Relaxed structures from a DFT study of SiCl4 adsorbed on bare β-Si3N4(10-10)

They can include metastable forms and reference structures, such as a clean host or a free molecule. Learned potentials proposed many of the starting structures, and made any amorphous part.

A slab (Cl4H12N48Si37), relaxed in r2SCAN+rVV10 with the first 48 atoms held:
101
Lattice="11.5584 0 0 -1.5723 11.451 0 0 0 27" pbc="T T F"
H 10.957 0.417 5
H 8.768 2.325 5
H 6.58 4.234 5
H 4.391 6.143 5
H 2.203 8.051 5
H 0.014 9.96 5
H 4.838 0.961 6.159
H 2.649 2.869 6.159
H 0.461 4.778 6.159
H 9.831 6.686 6.159
H 7.642 8.595 6.159
H 5.454 10.504 6.159
Si 10.872 0.317 6.477
Si 8.683 2.225 6.477
Si 6.495 4.134 6.477
Si 4.306 6.042 6.477
Si 2.118 7.951 6.477
Si -0.071 9.859 6.477
N 5.232 0.477 6.955
N 9.247 0.663 6.975
N 3.044 2.386 6.955
N 7.058 2.571 6.975
N 0.855 4.294 6.955
N 4.87 4.48 6.975
N 10.225 6.203 6.955
N 2.681 6.388 6.975
N 8.037 8.111 6.955
N 0.493 8.297 6.975
N 5.848 10.02 6.955
N 9.863 10.205 6.975
N 0.355 1.511 7.179
N 9.725 3.42 7.179
N 7.536 5.328 7.179
N 5.348 7.237 7.179
N 3.159 9.145 7.179
N 0.971 11.054 7.179
Si 1.998 1.187 7.629
Si -0.191 3.095 7.629
Si 9.18 5.003 7.629
Si 6.991 6.912 7.629
Si 4.803 8.82 7.629
Si 2.614 10.729 7.629
Si 6.138 1.516 7.997
Si 3.95 3.425 7.997
Si 1.761 5.333 7.997
Si -0.427 7.242 7.997
Si 8.943 9.15 7.997
Si 6.754 11.059 7.997
N 7.271 0.602 8.902
N 5.065 2.516 8.906
N 2.905 4.43 8.9
N 0.691 6.338 8.906
N 10.076 8.237 8.906
N 7.867 10.148 8.904
N -0.01 3.271 9.344
N 7.145 7.06 9.362
N 2.763 10.879 9.362
N 1.965 1.133 9.475
N 9.155 4.952 9.469
N 4.776 8.769 9.472
Si 3.462 0.563 10.402
Si 1.176 2.532 10.397
Si 10.652 4.357 10.39
Si 8.386 6.352 10.398
Si 6.276 8.198 10.399
Si 4.004 10.176 10.4
Si 7.402 0.755 10.648
Si 3.011 4.572 10.641
Si 5.223 2.641 10.652
Si 0.837 6.458 10.651
Si 10.187 8.394 10.652
Si 8.02 10.294 10.651
Si 8.099 3.725 10.81
Si 3.707 7.549 10.823
Si -0.681 11.379 10.826
N 6.982 2.474 10.866
N 2.599 6.289 10.872
N 9.779 10.111 10.871
N 9.108 0.495 11.018
N 4.727 4.306 11.01
N 0.345 8.123 11.015
N 9.628 3.242 11.337
Si 5.791 5.511 11.285
Si 1.405 9.332 11.292
N 0.206 1.376 11.365
N 4.273 1.55 11.383
N 2.077 3.462 11.362
N 7.406 5.18 11.355
N -0.107 5.357 11.378
N 5.243 7.068 11.357
N 9.256 7.285 11.383
N 3.023 9.004 11.36
N 7.085 9.185 11.379
N 0.858 10.887 11.359
N 4.879 11.111 11.375
Si 10.13 1.666 11.564
Cl 9.748 1.471 13.918
Cl 0.812 3.454 14.137
Cl 9.318 4.768 14.351
Si 10.525 3.251 14.827
Cl 10.423 2.812 16.79

A slab (Cl4H12N48Si37), relaxed in r2SCAN+rVV10 with the first 48 atoms held:
101
Lattice="11.5584 0 0 -1.5723 11.451 0 0 0 27" pbc="T T F"
H 10.957 0.417 5
H 8.768 2.325 5
H 6.58 4.234 5
H 4.391 6.143 5
H 2.203 8.051 5
H 0.014 9.96 5
H 4.838 0.961 6.159
H 2.649 2.869 6.159
H 0.461 4.778 6.159
H 9.831 6.686 6.159
H 7.642 8.595 6.159
H 5.454 10.504 6.159
Si 10.872 0.317 6.477
Si 8.683 2.225 6.477
Si 6.495 4.134 6.477
Si 4.306 6.042 6.477
Si 2.118 7.951 6.477
Si -0.071 9.859 6.477
N 5.232 0.477 6.955
N 9.247 0.663 6.975
N 3.044 2.386 6.955
N 7.058 2.571 6.975
N 0.855 4.294 6.955
N 4.87 4.48 6.975
N 10.225 6.203 6.955
N 2.681 6.388 6.975
N 8.037 8.111 6.955
N 0.493 8.297 6.975
N 5.848 10.02 6.955
N 9.863 10.205 6.975
N 0.355 1.511 7.179
N 9.725 3.42 7.179
N 7.536 5.328 7.179
N 5.348 7.237 7.179
N 3.159 9.145 7.179
N 0.971 11.054 7.179
Si 1.998 1.187 7.629
Si -0.191 3.095 7.629
Si 9.18 5.003 7.629
Si 6.991 6.912 7.629
Si 4.803 8.82 7.629
Si 2.614 10.729 7.629
Si 6.138 1.516 7.997
Si 3.95 3.425 7.997
Si 1.761 5.333 7.997
Si -0.427 7.242 7.997
Si 8.943 9.15 7.997
Si 6.754 11.059 7.997
N 7.273 0.601 8.904
N 5.061 2.513 8.904
N 2.904 4.428 8.902
N 0.693 6.34 8.905
N 10.076 8.237 8.904
N 7.87 10.154 8.907
N -0.013 3.271 9.344
N 7.143 7.056 9.36
N 2.766 10.879 9.362
N 1.97 1.133 9.472
N 9.151 4.946 9.472
N 4.778 8.771 9.469
Si 3.464 0.564 10.401
Si 1.177 2.534 10.397
Si 10.649 4.352 10.398
Si 8.384 6.349 10.401
Si 6.271 8.191 10.39
Si 4.005 10.172 10.398
Si 7.399 0.757 10.648
Si 5.221 2.643 10.646
Si 3.003 4.566 10.648
Si 0.833 6.456 10.651
Si 10.186 8.393 10.65
Si 8.02 10.293 10.654
Si 8.099 3.726 10.805
Si 3.701 7.542 10.83
Si -0.678 11.377 10.817
N 6.979 2.476 10.851
N 2.594 6.286 10.874
N 9.779 10.11 10.872
N 4.723 4.304 11.011
N 0.345 8.123 11.012
N 9.098 0.49 11.055
N 0.205 1.372 11.345
N 9.621 3.236 11.342
Si 5.788 5.508 11.286
Si 1.404 9.331 11.29
N 4.282 1.546 11.385
N 2.069 3.459 11.372
N 7.403 5.178 11.355
N -0.114 5.361 11.376
N 5.241 7.066 11.357
N 9.25 7.29 11.38
N 3.024 9.002 11.361
N 7.082 9.178 11.369
N 0.859 10.887 11.356
N 4.88 11.107 11.376
Si 10.136 1.667 11.565
Cl 10.172 1.571 13.993
Cl 6.846 1.778 14.168
Cl 6.783 10.268 14.261
Si 8.407 0.716 14.822
Cl 8.693 0.966 16.801

A slab (Cl4H12N48Si37), relaxed in r2SCAN+rVV10 with the first 48 atoms held:
101
Lattice="11.5584 0 0 -1.5723 11.451 0 0 0 27" pbc="T T F"
H 10.957 0.417 5
H 8.768 2.325 5
H 6.58 4.234 5
H 4.391 6.143 5
H 2.203 8.051 5
H 0.014 9.96 5
H 4.838 0.961 6.159
H 2.649 2.869 6.159
H 0.461 4.778 6.159
H 9.831 6.686 6.159
H 7.642 8.595 6.159
H 5.454 10.504 6.159
Si 10.872 0.317 6.477
Si 8.683 2.225 6.477
Si 6.495 4.134 6.477
Si 4.306 6.042 6.477
Si 2.118 7.951 6.477
Si -0.071 9.859 6.477
N 5.232 0.477 6.955
N 9.247 0.663 6.975
N 3.044 2.386 6.955
N 7.058 2.571 6.975
N 0.855 4.294 6.955
N 4.87 4.48 6.975
N 10.225 6.203 6.955
N 2.681 6.388 6.975
N 8.037 8.111 6.955
N 0.493 8.297 6.975
N 5.848 10.02 6.955
N 9.863 10.205 6.975
N 0.355 1.511 7.179
N 9.725 3.42 7.179
N 7.536 5.328 7.179
N 5.348 7.237 7.179
N 3.159 9.145 7.179
N 0.971 11.054 7.179
Si 1.998 1.187 7.629
Si -0.191 3.095 7.629
Si 9.18 5.003 7.629
Si 6.991 6.912 7.629
Si 4.803 8.82 7.629
Si 2.614 10.729 7.629
Si 6.138 1.516 7.997
Si 3.95 3.425 7.997
Si 1.761 5.333 7.997
Si -0.427 7.242 7.997
Si 8.943 9.15 7.997
Si 6.754 11.059 7.997
N 7.252 0.602 8.915
N 5.086 2.508 8.902
N 2.871 4.424 8.904
N 0.7 6.325 8.913
N 10.052 8.232 8.941
N 7.873 10.131 8.941
N 2.182 1.37 9.319
N -0.241 3.064 9.442
N 9.294 5.167 9.379
N 7.15 7.067 9.371
N 4.975 8.934 9.378
N 2.612 10.656 9.442
Si 8.307 6.219 10.338
Si 6.148 8.099 10.337
Si 3.325 0.568 10.364
Si 1.227 2.397 10.363
Si 10.534 4.412 10.395
Si 4.055 10.063 10.393
Si 10.237 8.424 10.65
Si 7.369 0.7 10.669
Si 5.133 2.607 10.656
Si 2.979 4.481 10.659
Si 0.787 6.44 10.668
Si 8.047 10.331 10.65
Si 10.248 1.774 10.817
Si 1.473 9.426 10.818
N 9.119 0.526 10.919
N 4.692 4.275 10.911
N 0.377 8.148 10.92
N 6.862 2.348 11.046
N 2.49 6.158 11.046
N 9.699 10.015 11.137
N 0.206 1.254 11.216
N 0.754 10.856 11.22
N 9.539 3.236 11.313
Si 7.919 3.567 11.28
Si 3.566 7.361 11.278
N 3.02 8.92 11.309
N 4.251 1.44 11.352
N 1.958 3.434 11.356
N 7.336 5.125 11.365
N -0.27 5.442 11.381
N 5.19 6.994 11.365
N 9.124 7.326 11.412
N 7.125 9.066 11.41
N 4.967 10.955 11.381
Si 5.643 5.349 11.787
Si -0.796 11.221 11.818
Si 8.12 8.193 12.537
Cl 5.158 4.773 13.708
Cl 1.045 0.076 13.814
Cl 7.085 7.004 13.803
Cl 9.043 9.26 13.985
